Relaxed surfaces of Mo5Nb5Si6 (Cm)

Miller indices refer to the conventional cell with roughly a = 13.9 Å, b = 5.0 Å, c = 9.8 Å, beta = 135.0°. A slab's termination, or an adsorbate's site, needn't be the most stable one. Unless it was free, the lattice is the bulk crystal's, which may come from another functional.

A (11-1) slab (15 Mo, 15 Nb and 18 Si atoms), relaxed in r2SCAN with the first 16 atoms held:
48
Lattice="7.384 0 0 -0.8836 7.3268 0 0 0 27.4315" pbc="T T F"
Nb 4.866 4.146 11.847
Si 0.859 6.872 12.21
Nb 3.819 1.167 12.452
Si 2.424 3.394 12.58
Mo 5.691 7.031 12.591
Mo 0.066 4.467 12.719
Si 6.171 2.238 12.984
Nb 2.96 5.835 13.356
Nb 1.094 1.631 14.064
Si 5.298 5.249 14.441
Mo 3.944 3.032 14.674
Mo 5.731 0.454 14.817
Si 1.582 4.141 14.799
Mo 0.23 6.35 14.949
Si 3.184 0.577 15.211
Nb 6.582 3.299 15.585
Nb 6.481 2.794 7.618
Si 2.466 5.442 7.91
Si 4.035 1.928 7.969
Mo -0.02 5.375 8.129
Nb 4.63 7.064 8.128
Si 0.493 0.77 8.423
Mo 1.732 3.085 8.546
Nb 4.604 4.335 8.923
Nb 2.782 0.172 9.496
Mo 5.662 1.538 10.14
Si -0.427 3.799 10.084
Mo 6.545 6.321 10.293
Si 3.334 2.617 10.372
Mo 1.938 4.869 10.547
Si 3.983 6.435 10.762
Nb 0.926 1.791 11.108
Nb 3.141 5.656 16.317
Si 0.063 1.017 16.625
Nb 2.116 2.65 16.872
Si 0.694 4.905 17.015
Mo 4.871 1.176 17.107
Mo 5.755 5.954 17.219
Si 4.502 3.701 17.346
Nb 1.276 7.289 17.94
Nb 6.812 3.149 18.502
Mo 2.278 4.419 18.902
Si 3.622 6.707 18.966
Mo 6.84 0.411 19.118
Mo 4.032 2.108 19.276
Si -0.034 5.581 19.438
Si 1.548 2.015 19.539
Nb 4.936 4.65 19.829

A (11-1) slab (15 Mo, 15 Nb and 18 Si atoms), relaxed in r2SCAN with the first 16 atoms held:
48
Lattice="7.384 0 0 -0.8836 7.3268 0 0 0 27.4424" pbc="T T F"
Nb 2.785 0.131 11.847
Si -0.395 3.748 12.224
Mo 5.635 1.531 12.456
Si 3.273 2.641 12.582
Mo 6.538 6.28 12.6
Mo 1.921 4.85 12.732
Si 3.991 6.404 12.994
Nb 0.889 1.798 13.368
Nb 4.866 4.146 14.086
Si 0.859 6.872 14.45
Nb 3.819 1.167 14.692
Si 2.424 3.394 14.819
Mo 5.691 7.031 14.83
Mo 0.066 4.467 14.959
Si 6.171 2.238 15.223
Nb 2.96 5.835 15.596
Nb 3.449 5.988 7.617
Si 4.943 1.197 7.948
Si 1.217 2.316 7.941
Mo 0.987 4.794 8.144
Mo 7.268 0.025 8.268
Si 5.662 4.898 8.417
Mo 3.514 3.332 8.527
Nb 2.597 0.331 8.923
Nb 6.501 2.66 9.516
Si 2.499 5.393 10.077
Nb 4.614 6.977 10.19
Mo -0.035 5.511 10.316
Si 4.138 1.843 10.4
Mo 1.753 2.956 10.549
Si 0.448 0.752 10.781
Nb 4.659 4.302 11.125
Nb 1.088 1.656 16.314
Si 5.316 5.229 16.637
Mo 3.938 3.037 16.898
Si 1.567 4.168 17.023
Mo 5.758 0.465 17.119
Mo 0.236 6.35 17.22
Si 3.219 0.568 17.374
Nb 6.636 3.291 17.911
Nb 3.136 5.641 18.527
Si 0.094 1.06 18.983
Nb 2.248 2.662 18.993
Mo 5.872 5.973 19.108
Mo 4.724 1.19 19.306
Si 0.749 4.829 19.44
Si 4.593 3.701 19.503
Nb 1.398 7.288 19.848

A (20-1) slab (10 Mo, 10 Nb and 12 Si atoms), relaxed in r2SCAN with the first 12 atoms held:
32
Lattice="4.9971 0 0 -2.4985 6.9441 0 0 0 27.6573" pbc="T T F"
Nb 0 6.917 11.231
Mo 2.499 4.896 11.267
Si 2.499 2.459 12.123
Nb 0 1.075 12.34
Mo 0 3.828 12.345
Si -1.254 5.88 13.319
Si 1.254 5.88 13.319
Nb 2.499 1.012 14.338
Nb 2.499 3.82 14.348
Si 0 2.453 14.553
Mo 2.499 6.904 15.376
Nb 0 4.946 15.468
Si 2.499 2.402 7.444
Nb 0 0.9 7.503
Nb 0 3.72 7.518
Nb 2.499 4.885 8.548
Mo 2.499 0.016 8.595
Mo 1.258 2.43 9.841
Mo 3.74 2.43 9.841
Si 0 0.153 9.906
Si 0 4.696 9.878
Mo 1.238 2.46 16.844
Mo 3.76 2.46 16.844
Si 2.499 4.755 16.791
Si 2.499 0.192 16.851
Mo 0 4.911 18.148
Nb 0 0.028 18.207
Mo 2.499 3.908 19.139
Si 0 2.524 19.23
Nb 2.499 1.067 19.275
Si -1.228 5.819 20.22
Si 1.228 5.819 20.22

A (010) slab (25 Mo, 25 Nb and 30 Si atoms), relaxed in r2SCAN with the first 32 atoms held:
80
Lattice="9.7948 0 0 -0.0062 9.8522 0 0 0 26.0284" pbc="T T F"
Mo 9.779 0.072 11.143
Si 2.542 0.586 11.143
Nb 6.84 1.42 11.143
Nb 1.429 2.984 11.143
Si 5.764 3.807 11.143
Mo 8.28 4.393 11.143
Nb 3.402 4.983 11.143
Si 0.81 5.518 11.143
Nb 6.324 6.322 11.143
Nb 1.929 7.91 11.143
Si 7.433 8.735 11.143
Mo 4.897 9.316 11.143
Mo 4.136 2.216 12.391
Si 9.042 2.248 12.387
Mo 9.031 7.142 12.393
Si 4.141 7.174 12.397
Nb 8.302 0.057 13.641
Si 5.71 0.592 13.641
Nb 1.43 1.396 13.641
Nb 6.83 2.984 13.641
Si 2.538 3.809 13.641
Mo 0.002 4.39 13.641
Mo 4.879 4.998 13.641
Si 7.436 5.512 13.641
Nb 1.94 6.346 13.641
Nb 6.323 7.91 13.641
Si 0.863 8.733 13.641
Mo 3.379 9.319 13.641
Mo 4.136 2.216 14.892
Si 9.042 2.248 14.895
Mo 9.031 7.142 14.889
Si 4.141 7.174 14.886
Mo 4.264 2.319 7.526
Si 9.057 2.307 7.454
Si 4.122 7.148 7.473
Mo 8.948 7.207 7.528
Nb 8.373 0.045 8.64
Nb 1.458 1.516 8.634
Nb 6.764 2.875 8.614
Nb 6.378 7.781 8.621
Si 5.753 0.478 8.698
Si 2.49 3.904 8.687
Mo 4.816 4.991 8.714
Si 7.391 5.408 8.722
Nb 1.903 6.452 8.659
Si 0.929 8.833 8.684
Mo 9.725 4.389 8.762
Mo 3.444 9.294 8.771
Mo 4.141 2.218 9.862
Si 9.028 2.233 9.908
Si 4.15 7.165 9.912
Mo 9.035 7.152 9.858
Mo 9.786 0.092 16.144
Si 2.575 0.65 16.109
Nb 6.866 1.409 16.123
Nb 1.392 3.002 16.115
Si 5.73 3.761 16.124
Mo 8.268 4.386 16.106
Nb 3.385 4.999 16.119
Si 0.771 5.586 16.123
Nb 6.301 6.323 16.121
Nb 1.963 7.934 16.127
Si 7.475 8.699 16.143
Mo 4.909 9.302 16.111
Si 9.038 2.239 17.404
Si 4.146 7.149 17.444
Mo 4.129 2.223 17.637
Mo 9.025 7.177 17.639
Mo 0.022 4.417 18.319
Mo 4.916 4.907 18.337
Mo 3.386 9.354 18.301
Nb 8.318 0.021 18.466
Nb 1.46 1.496 18.465
Nb 6.838 2.926 18.473
Nb 1.937 6.415 18.46
Nb 6.329 7.843 18.471
Si 5.71 0.545 18.633
Si 7.468 5.466 18.624
Si 2.559 3.881 18.681
Si 0.894 8.798 18.657

A (110) slab (15 Mo, 15 Nb and 18 Si atoms), relaxed in r2SCAN with the first 16 atoms held:
48
Lattice="7.384 0 0 0.8072 7.3357 0 0 0 27.4532" pbc="T T F"
Mo 3.612 2.513 11.841
Si 1.285 6.261 12.234
Nb 6.556 1.132 12.489
Si 4.115 0.088 12.615
Mo 0.845 3.73 12.605
Nb 3.592 5.122 12.722
Si 5.682 3.588 12.994
Mo 1.757 0.856 13.377
Mo 6.442 5.864 14.058
Si 2.55 3.076 14.434
Nb 4.651 1.556 14.715
Mo 7.382 2.971 14.833
Si 4.08 6.669 14.831
Nb 1.697 5.523 14.944
Si 6.989 0.431 15.22
Nb 4.626 4.217 15.612
Si 1.996 0.378 7.942
Mo 5.271 4.006 7.926
Si 5.785 1.58 8.004
Mo 2.715 5.169 8.139
Nb 0.818 2.732 8.174
Si 7.421 5.248 8.399
Nb 5.155 6.703 8.422
Mo 3.417 2.307 8.956
Mo 7.297 0.108 9.533
Si 4.161 4.571 10.128
Nb 6.321 3.067 10.236
Mo 1.658 4.522 10.315
Si 4.972 0.874 10.396
Nb 3.384 7.05 10.537
Si 1.293 1.97 10.784
Nb 6.331 5.757 11.113
Mo 1.91 0.971 16.292
Si 6.992 4.742 16.669
Nb 5.668 6.965 16.889
Mo 6.565 2.192 17.126
Si 3.22 5.873 17.057
Nb 1.917 3.606 17.216
Si 4.02 2.091 17.372
Mo 0.935 6.671 17.886
Mo 4.755 4.373 18.487
Si 0.909 1.547 18.95
Nb 3.073 0.038 18.998
Mo 5.536 1.534 19.318
Nb 7.436 3.997 19.279
Si 2.41 5.204 19.428
Si 6.22 6.323 19.477
Nb 3.108 2.752 19.836

A (001) slab (10 Mo, 10 Nb and 12 Si atoms), relaxed in r2SCAN with the first 12 atoms held:
32
Lattice="4.9971 0 0 -2.4985 6.9485 0 0 0 27.6568" pbc="T T F"
Nb 2.499 3.858 12.19
Nb 0 5.855 12.265
Si 2.499 1.406 13.11
Nb 0 2.742 13.285
Mo 2.499 6.886 13.323
Si -1.254 4.824 14.334
Si 1.254 4.824 14.334
Nb 2.499 0.019 15.281
Mo 2.499 2.766 15.307
Si 0 1.377 15.498
Mo 0 3.838 16.38
Nb 2.499 5.841 16.4
Si -1.279 4.753 7.417
Si 1.279 4.753 7.417
Nb 0 0.013 8.367
Si 2.499 1.463 8.416
Mo 0 2.838 8.486
Nb 0 5.899 9.415
Mo 2.499 3.859 9.499
Mo 1.261 1.387 10.805
Mo 3.737 1.387 10.805
Si 0 3.666 10.828
Si 2.499 6.085 10.822
Si 0 6.015 17.738
Mo 1.237 1.339 17.777
Mo 3.76 1.339 17.777
Si 2.499 3.608 17.761
Nb 0 3.744 19.043
Nb 2.499 5.78 19.257
Mo 2.499 0.173 19.949
Si 0 1.303 20.199
Nb 2.499 2.773 20.168

A (11-3) slab (25 Mo, 25 Nb and 30 Si atoms), relaxed in r2SCAN with the first 30 atoms held:
80
Lattice="7.384 0 0 3.1186 13.6417 0 0 0 25.8844" pbc="T T F"
Nb 2.785 2.591 10.998
Mo 7.614 10.79 10.978
Si 6.552 13.443 10.958
Mo 0.882 0.17 11.142
Nb 8.273 4.847 11.06
Si 2.424 7.003 11.116
Si 5.298 9.624 11.314
Si 6.171 6.393 12.177
Mo 7.421 2.192 12.337
Si 8.966 9.019 12.308
Nb 3.819 5.235 12.474
Nb 3.175 11.142 12.463
Nb 8.653 13.407 12.503
Si 4.875 2.543 12.555
Mo 3.944 8.097 12.938
Mo 5.76 11.955 12.914
Mo 2.804 1.195 13.372
Si 1.742 3.849 13.351
Nb 8.478 6.639 13.392
Mo 6.575 4.218 13.535
Nb 6.582 8.895 13.453
Si 8.117 11.051 13.51
Si 0.489 0.03 13.707
Si 4.48 10.441 14.571
Mo 5.731 6.24 14.731
Si 7.275 13.067 14.702
Nb 5.749 1.547 14.857
Nb 3.843 3.813 14.896
Si 3.184 6.591 14.949
Nb 2.128 9.282 14.868
Si 5.071 0.768 7.461
Si 5.131 12.224 7.476
Nb 6.633 2.878 7.704
Si 3.967 8.053 7.723
Mo 6.566 7.504 7.827
Nb 3.099 10.7 7.83
Nb 4.657 5.447 7.851
Si 4.148 2.946 8.413
Mo 1.765 3.885 8.401
Mo 10.459 13.579 8.359
Si 8.173 9.419 8.459
Nb 7.577 12.107 8.601
Nb 2.574 0.839 8.663
Si 7.078 5.308 8.738
Mo 1.845 6.814 8.675
Mo 5.665 9.777 8.689
Si 7.848 2.304 9.796
Si 3.314 4.982 9.938
Mo 4.853 11.759 9.985
Nb 5.47 1.229 10.088
Nb 4.868 7.114 10.086
Nb 2.898 9.372 10.076
Si 9.658 12.105 10.182
Mo 5.64 4.035 10.547
Mo 7.44 7.968 10.555
Mo 0.946 2.379 15.34
Mo 9.637 12.111 15.289
Mo 8.559 5.187 15.748
Si 7.468 7.917 15.719
Nb 6.833 10.673 15.797
Nb 4.872 12.922 15.845
Si 3.279 1.429 15.879
Mo 4.876 8.286 15.885
Si 6.213 4.118 16.063
Si 6.947 1.089 17.19
Nb 4.084 5.567 17.237
Mo 4.061 10.274 17.175
Nb 7.828 13.238 17.233
Nb 2.15 7.923 17.317
Mo 4.836 2.535 17.42
Si 2.448 3.484 17.428
Mo 6.691 6.449 17.512
Si 8.928 10.641 17.473
Mo 6.633 9.382 17.906
Nb 1.999 0.971 18.033
Mo 3.218 12.498 18.04
Nb 7.345 3.544 18.187
Si 5.735 11.945 18.249
Si 1.579 5.608 18.341
Si 4.66 7.857 18.391

A (51-2) slab (25 Mo, 25 Nb and 30 Si atoms), relaxed in r2SCAN with the first 30 atoms held:
80
Lattice="7.3799 0 0 3.1886 13.6668 0 0 0 25.834" pbc="T T F"
Si 6.364 1.257 10.948
Mo 5.726 4.092 10.918
Nb 3.176 12.269 10.932
Nb 3.89 6.337 11.039
Mo 3.8 1.622 11.125
Si 5.419 8.477 11.118
Si 8.216 11.091 11.272
Si 9.068 7.832 12.171
Mo 2.953 3.648 12.321
Si 4.576 10.493 12.309
Mo 6.082 12.603 12.423
Mo 1.043 1.198 12.506
Si 7.765 3.986 12.541
Nb 6.722 6.64 12.53
Nb 8.673 13.408 12.893
Nb 6.936 9.563 12.954
Nb 5.675 2.651 13.323
Si 4.672 5.306 13.338
Mo 4.034 8.141 13.308
Nb 9.578 10.386 13.429
Mo 2.108 5.671 13.515
Si 3.727 12.526 13.509
Si 3.336 1.473 13.663
Si 7.377 11.881 14.562
Si 7.075 0.875 14.699
Mo 8.641 7.697 14.712
Mo 1.202 2.985 14.814
Mo 6.731 5.247 14.897
Si 6.073 8.035 14.932
Nb 5.031 10.689 14.92
Si 0.56 2.272 7.479
Si 8.211 13.655 7.481
Si 7.021 9.514 7.732
Mo 2.129 4.342 7.843
Mo 2.159 9.018 7.798
Nb 6.08 12.118 7.9
Mo 7.659 6.945 8.013
Nb 2.9 1.468 8.219
Nb 4.671 5.265 8.194
Si 3.787 10.985 8.44
Si 7.103 4.432 8.456
Mo 0.004 0.02 8.599
Si 2.678 6.798 8.625
Nb 4.844 8.328 8.581
Nb 5.537 2.303 8.702
Mo 8.658 11.255 8.696
Si 3.406 3.76 9.825
Si 6.222 6.434 9.917
Mo 7.82 13.243 9.969
Nb 1.001 2.641 10.139
Mo 7.741 8.592 10.095
Mo 5.899 10.839 10.094
Si 5.25 13.632 10.155
Nb 8.593 5.551 10.518
Nb 2.981 9.377 10.48
Nb 3.822 3.771 15.315
Nb 5.247 13.596 15.365
Nb 4.026 6.668 15.714
Si 2.977 9.348 15.749
Mo 9.74 12.156 15.728
Nb 4.706 0.765 15.785
Si 6.262 2.924 15.916
Mo 7.798 9.743 15.874
Si 1.66 5.536 16.063
Si 2.358 2.43 17.087
Mo 6.892 7.056 17.077
Mo 6.956 11.73 17.147
Mo 5.053 9.329 17.224
Nb 7.51 0.941 17.273
Si 5.418 4.94 17.292
Si 4.433 11.994 17.416
Nb 2.119 7.789 17.62
Nb 7.793 4.027 17.652
Mo 4.762 2.449 17.846
Nb 9.486 10.893 17.951
Mo 2.86 0.284 18.061
Nb 3.042 4.886 18.143
Si 4.562 7.071 18.343
Si 8.544 13.504 18.254
Si 7.401 9.267 18.351

A (51-3) slab (25 Mo, 25 Nb and 30 Si atoms), relaxed in r2SCAN with the first 30 atoms held:
80
Lattice="7.3799 0 0 -3.1122 13.6432 0 0 0 25.8603" pbc="T T F"
Si 3.769 2.695 10.939
Mo 2.735 0.024 10.97
Nb 4.418 5.472 11.002
Nb -1.057 7.738 11.041
Mo 6.336 3.051 11.128
Si 4.806 9.87 11.107
Si 1.916 12.521 11.286
Si 1.076 9.258 12.179
Mo -0.197 5.076 12.327
Si -1.725 11.901 12.309
Nb 7.176 0.387 12.432
Nb 1.679 2.654 12.485
Mo 3.422 8.113 12.457
Si 2.367 5.407 12.561
Mo 4.585 1.187 12.911
Nb 3.278 10.971 12.943
Si 5.461 6.742 13.333
Mo 4.427 4.07 13.364
Nb -1.27 9.518 13.397
Nb 0.635 11.784 13.436
Si 2.23 0.273 13.502
Mo 0.648 7.097 13.523
Si -0.66 2.924 13.681
Si 2.768 13.304 14.574
Si 3.079 2.304 14.704
Mo 1.495 9.122 14.722
Nb 1.488 4.433 14.827
Nb 3.371 6.701 14.879
Mo -2.266 12.159 14.852
Si 4.059 9.453 14.955
Si 5.176 1.404 7.452
Si 2.232 3.717 7.498
Nb 0.649 5.849 7.692
Si 3.283 10.969 7.672
Nb 2.603 8.338 7.832
Mo 0.694 10.455 7.796
Mo 4.103 13.585 7.981
Nb -0.092 2.836 8.231
Si 3.125 5.817 8.413
Mo 5.502 6.765 8.43
Si -0.984 12.29 8.412
Nb 2.736 1.347 8.569
Nb 4.643 3.693 8.67
Si 0.136 8.286 8.693
Mo -2.053 9.715 8.665
Mo 1.548 12.653 8.662
Si -0.58 5.147 9.782
Si 3.935 7.881 9.949
Mo 5.479 1.012 9.964
Nb 2.36 10.005 10.045
Mo 1.777 4.076 10.088
Nb 4.319 12.271 10.078
Si 0.703 1.379 10.176
Nb 1.587 6.89 10.516
Mo -0.208 10.829 10.55
Nb 0.687 1.352 15.329
Mo -1.108 5.257 15.314
Mo -1.303 8.078 15.729
Si -0.253 10.807 15.686
Nb 5.437 2.162 15.818
Nb 0.364 13.54 15.803
Si 3.935 4.32 15.867
Mo 2.357 11.165 15.879
Si 1.033 6.986 16.078
Si 0.263 3.912 17.104
Mo 2.544 2.516 17.167
Nb 3.168 8.462 17.212
Mo 3.16 13.167 17.174
Si 4.797 6.373 17.323
Nb -2.3 10.844 17.285
Mo 0.554 9.333 17.492
Si -1.672 13.544 17.548
Nb 2.397 5.373 17.597
Mo 0.585 12.197 17.899
Nb 5.189 3.835 18.032
Mo -0.286 1.755 18.057
Si 4.533 1.174 18.188
Nb -0.199 6.365 18.167
Si -1.71 8.508 18.318
Si 2.599 10.739 18.385

A (10-1) slab (15 Mo, 15 Nb and 18 Si atoms), relaxed in r2SCAN with the first 20 atoms held:
48
Lattice="4.9971 0 0 0 9.7948 0 0 0 28.9679" pbc="T T F"
Mo 0 0.009 11.71
Nb 2.499 1.487 11.726
Mo 0 4.886 12.319
Mo 2.499 6.403 12.316
Si 0 2.35 12.899
Si 2.499 8.919 12.902
Nb 2.499 3.459 13.725
Nb 0 7.853 13.725
Mo 1.251 0.752 14.493
Mo 3.747 0.752 14.493
Si 1.254 5.641 14.461
Si 3.743 5.641 14.461
Nb 0 3.458 15.313
Nb 2.499 7.843 15.288
Si 2.499 2.346 16.123
Si 0 8.973 16.117
Mo 2.499 4.903 16.636
Nb 0 6.381 16.652
Mo 0 1.503 17.242
Mo 2.499 9.78 17.245
Mo 0 1.511 7.629
Mo 2.499 9.77 7.624
Si 0 3.967 7.971
Si 2.499 7.328 7.989
Nb 2.499 2.98 8.726
Nb 0 8.316 8.718
Mo 1.242 5.65 9.545
Mo 3.755 5.65 9.545
Si 1.246 0.742 9.583
Si 3.751 0.742 9.583
Nb 0 2.94 10.399
Nb 2.499 8.361 10.423
Si 2.499 4.072 11.162
Si 0 7.252 11.172
Si 2.499 7.254 17.841
Si 0 4.006 17.853
Nb 2.499 2.934 18.608
Nb 0 8.376 18.601
Si 1.255 0.756 19.362
Si 3.742 0.756 19.362
Mo 1.244 5.648 19.425
Mo 3.753 5.648 19.425
Nb 0 2.961 20.284
Nb 2.499 8.333 20.281
Si 2.499 4.009 21.003
Si 0 7.298 21.006
Mo 0 9.748 21.315
Nb 2.499 1.491 21.452

A (31-2) slab (20 Mo, 20 Nb and 24 Si atoms), relaxed in r2SCAN with the first 22 atoms held:
64
Lattice="7.3799 0 0 2.5759 9.8909 0 0 0 27.9238" pbc="T T F"
Nb 4.418 4.517 11.945
Nb 1.586 6.035 11.857
Nb 9.752 9.127 12.102
Nb 6.323 6.706 12.531
Nb 1.679 1.423 12.701
Mo 7.161 9.787 12.76
Mo 7.183 3.812 13.135
Si 4.806 8.758 13.112
Si 2.367 4.076 13.442
Si 6.72 1.396 13.927
Mo 4.427 2.585 13.898
Mo 3.422 6.726 13.996
Si 8.456 7.905 14.004
Si 5.461 5.184 14.514
Si 3.079 0.547 14.77
Mo 8.028 5.483 14.785
Nb 6.11 7.863 15.248
Nb 3.278 9.382 15.16
Nb 1.488 2.583 15.405
Nb 5.439 0.161 15.835
Nb 3.371 4.77 16.005
Mo 6.277 3.243 16.063
Si 5.151 1.375 7.456
Mo 7.31 0.01 7.781
Si 4.776 8.525 8.042
Si 2.18 3.735 8.126
Mo 7.246 8.643 8.195
Nb 2.765 1.194 8.581
Nb 7.266 2.602 8.593
Nb 8.068 5.89 8.839
Nb 4.627 3.322 9.237
Nb 2.613 7.982 9.434
Si 3.138 5.415 9.616
Mo 5.475 6.552 9.598
Mo 5.474 0.424 9.821
Si 0.723 0.762 10.176
Si 6.769 4.549 10.633
Si 7.612 7.928 10.619
Mo 5.328 9.169 10.633
Mo 1.744 3.392 10.716
Si 3.755 1.837 11.203
Mo 6.333 2.136 11.47
Si 3.957 7.09 11.505
Si 3.925 2.223 16.408
Mo 8.872 7.159 16.454
Si 4.066 7.423 16.762
Mo 6.09 5.884 17.171
Mo 2.505 0.176 17.29
Si 7.561 1.383 17.309
Si 8.418 4.734 17.288
Si 7.085 8.54 17.746
Mo 2.356 8.884 18.104
Si 4.744 3.889 18.264
Nb 2.388 2.719 18.428
Nb 5.2 1.299 18.526
Nb 3.169 5.936 18.701
Nb 7.117 3.425 19.095
Mo 7.96 6.739 19.215
Nb 5.019 8.066 19.356
Mo 0.584 0.679 19.731
Si 5.747 5.595 19.787
Si 3.074 0.656 19.941
Mo 7.857 9.154 20.168
Si 2.636 7.876 20.459

A (11-2) slab (20 Mo, 20 Nb and 24 Si atoms), relaxed in r2SCAN with the first 22 atoms held:
64
Lattice="7.384 0 0 -2.5745 9.8882 0 0 0 27.9329" pbc="T T F"
Mo 5.635 3.361 11.843
Nb 2.785 1.836 11.93
Nb 4.866 6.429 12.119
Nb 0.889 4.01 12.536
Nb 2.96 8.618 12.706
Mo 0.066 7.109 12.754
Mo 0.037 1.124 13.133
Si 2.424 6.088 13.113
Si 4.875 1.412 13.429
Si -2.086 8.583 13.939
Mo 0.23 9.795 13.895
Nb 3.819 4.043 14.002
Si -1.213 5.239 13.994
Si 1.742 2.486 14.518
Mo 6.575 2.8 14.786
Si 1.582 7.756 14.757
Mo 3.944 6.709 15.145
Nb 1.094 5.183 15.232
Nb 3.175 9.777 15.421
Nb -0.802 7.358 15.838
Nb 3.843 2.077 16.008
Mo 0.95 0.569 16.056
Si -0.531 8.64 7.487
Nb 4.682 7.245 7.623
Si 2.425 5.823 8.033
Si 5.134 1.007 8.074
Mo -0.06 5.976 8.189
Nb 1.866 8.391 8.594
Mo 4.795 9.759 8.702
Nb 6.528 3.155 8.849
Nb 2.58 0.647 9.233
Nb 4.586 5.286 9.426
Si 4.08 2.749 9.6
Mo 1.738 3.889 9.591
Mo -0.839 7.605 9.825
Si 3.944 7.937 10.166
Si 0.484 1.876 10.622
Si -0.418 5.205 10.621
Mo 1.891 6.484 10.617
Nb 5.481 0.737 10.725
Si 0.861 9.026 11.202
Si 3.288 4.397 11.478
Mo -1.696 9.336 11.481
Mo 5.723 4.472 16.449
Si 0.725 9.442 16.397
Si 3.169 4.76 16.751
Mo 1.141 3.214 17.174
Si 6.181 2.042 17.295
Nb 2.167 7.373 17.291
Si 4.501 8.613 17.297
Si 0.116 5.829 17.745
Mo 4.87 6.204 18.094
Mo 4.829 0.047 18.344
Si 2.499 1.2 18.276
Nb -0.546 8.514 18.51
Nb 4.063 3.255 18.715
Nb 0.084 0.721 19.092
Mo -0.737 4.052 19.216
Nb 2.186 5.377 19.377
Mo 4.082 7.884 19.724
Si 1.479 2.895 19.781
Si 1.602 7.955 19.942
Mo -0.626 6.53 20.153
Si 4.606 5.211 20.45

A (31-1) slab (20 Mo, 20 Nb and 24 Si atoms), relaxed in r2SCAN with the first 22 atoms held:
64
Lattice="7.3799 0 0 -2.4995 9.9105 0 0 0 27.8802" pbc="T T F"
Mo 5.726 3.406 11.865
Nb 1.248 4.871 11.864
Mo 0.394 7.949 12.082
Nb 3.89 5.556 12.524
Mo 1.043 0.214 12.708
Nb 2.985 8.617 12.732
Mo 2.953 2.636 13.12
Si 5.419 7.613 13.117
Si 0.385 2.911 13.415
Si 3.336 0.202 13.897
Nb 5.675 1.427 13.851
Nb -0.658 5.49 14.044
Si 1.689 6.733 13.983
Si 4.672 4 14.507
Mo 2.108 4.311 14.766
Si 4.576 9.283 14.759
Mo 4.034 6.759 15.161
Nb -0.444 8.224 15.16
Mo 1.202 1.392 15.379
Nb 2.199 8.908 15.82
Nb 3.793 2.06 16.029
Mo -0.649 3.566 16.005
Si 5.07 0.229 7.507
Nb 0.354 8.709 7.664
Si 5.452 7.467 7.969
Si 0.628 2.574 8.122
Mo 2.919 7.457 8.205
Mo 0.03 0.084 8.627
Nb 2.931 1.492 8.613
Mo 2.04 4.658 8.991
Nb 5.57 2.18 9.269
Nb 4.698 5.389 9.427
Mo 0.182 6.818 9.427
Si -0.313 4.29 9.649
Mo 2.154 9.145 9.814
Si -0.422 9.506 10.163
Si 3.431 3.379 10.636
Si 2.527 6.754 10.612
Nb 4.858 8.014 10.574
Nb 1.025 2.173 10.769
Si 6.378 0.637 11.201
Mo 3.811 0.963 11.474
Si -1.121 5.913 11.461
Si 6.229 1.076 16.419
Mo 1.258 5.974 16.414
Si -1.323 6.287 16.686
Nb 4.006 4.741 17.133
Si 2.485 0.211 17.297
Si 1.637 3.523 17.254
Nb 5.037 8.823 17.308
Si 2.977 7.315 17.767
Mo 0.401 7.722 18.063
Si 5.422 2.722 18.245
Mo 4.854 0.187 18.452
Nb 0.359 1.568 18.463
Mo -0.51 4.814 18.55
Nb 3.062 2.272 19.078
Mo 5.034 6.897 19.242
Nb 2.076 5.394 19.256
Mo -0.411 9.341 19.711
Si 4.498 4.453 19.772
Si 4.443 9.396 19.904
Nb 2.143 8.163 20.228
Si -0.021 6.654 20.342

A (111) slab (20 Mo, 20 Nb and 24 Si atoms), relaxed in r2SCAN with the first 22 atoms held:
64
Lattice="7.384 0 0 2.4981 9.9078 0 0 0 27.9141" pbc="T T F"
Nb 0.863 3.073 11.857
Mo 5.302 4.599 11.898
Mo 7.326 0.043 12.088
Mo 3.448 2.428 12.526
Nb 8.008 7.781 12.737
Nb 5.078 9.248 12.726
Si 4.964 0.414 13.141
Mo 2.535 5.342 13.127
Si 7.373 5.041 13.411
Nb 5.283 6.534 13.858
Si 2.976 7.77 13.933
Si 1.296 1.22 13.981
Nb 6.341 2.452 14.035
Si 4.24 3.936 14.468
Mo 1.689 3.663 14.777
Si 6.613 8.639 14.796
Mo 3.612 1.245 15.194
Nb 9.055 9.627 15.152
Mo 8.133 6.597 15.384
Mo 4.255 8.982 15.822
Nb 6.317 4.427 16.033
Nb 3.387 5.894 16.022
Si 4.687 7.681 7.556
Nb 2.442 9.073 7.631
Si 5.022 0.479 7.959
Si 7.567 5.438 8.137
Mo 2.493 0.521 8.196
Nb 2.581 6.415 8.635
Mo 7 7.899 8.658
Mo 1.583 3.337 8.951
Mo 5.166 5.83 9.347
Nb 7.16 1.185 9.413
Nb 4.274 2.581 9.418
Si 6.61 3.748 9.655
Mo 4.243 8.753 9.828
Si 9.076 8.372 10.139
Si 2.158 1.242 10.63
Si 3.019 4.564 10.64
Nb 6.952 9.866 10.584
Nb 8.008 5.767 10.766
Si 5.942 7.31 11.195
Si 5.802 2.097 11.485
Mo 3.379 7.01 11.486
Mo 0.837 1.985 16.422
Si 5.786 6.959 16.431
Si 5.662 1.656 16.701
Nb 3.614 3.211 17.127
Si 1.255 4.418 17.295
Si 2.098 7.77 17.255
Nb 7.156 9.04 17.324
Si 2.559 0.624 17.741
Mo 7.368 0.251 18.088
Si 4.992 5.281 18.265
Nb 7.344 6.378 18.446
Mo 4.46 7.816 18.463
Mo 6.428 3.152 18.574
Mo 2.664 5.754 18.936
Nb 1.67 2.548 19.251
Nb 4.584 1.116 19.377
Mo 9.097 8.447 19.691
Si 4.009 3.649 19.781
Si 6.564 8.417 19.936
Nb 4.267 9.704 20.224
Si 7.005 1.318 20.382
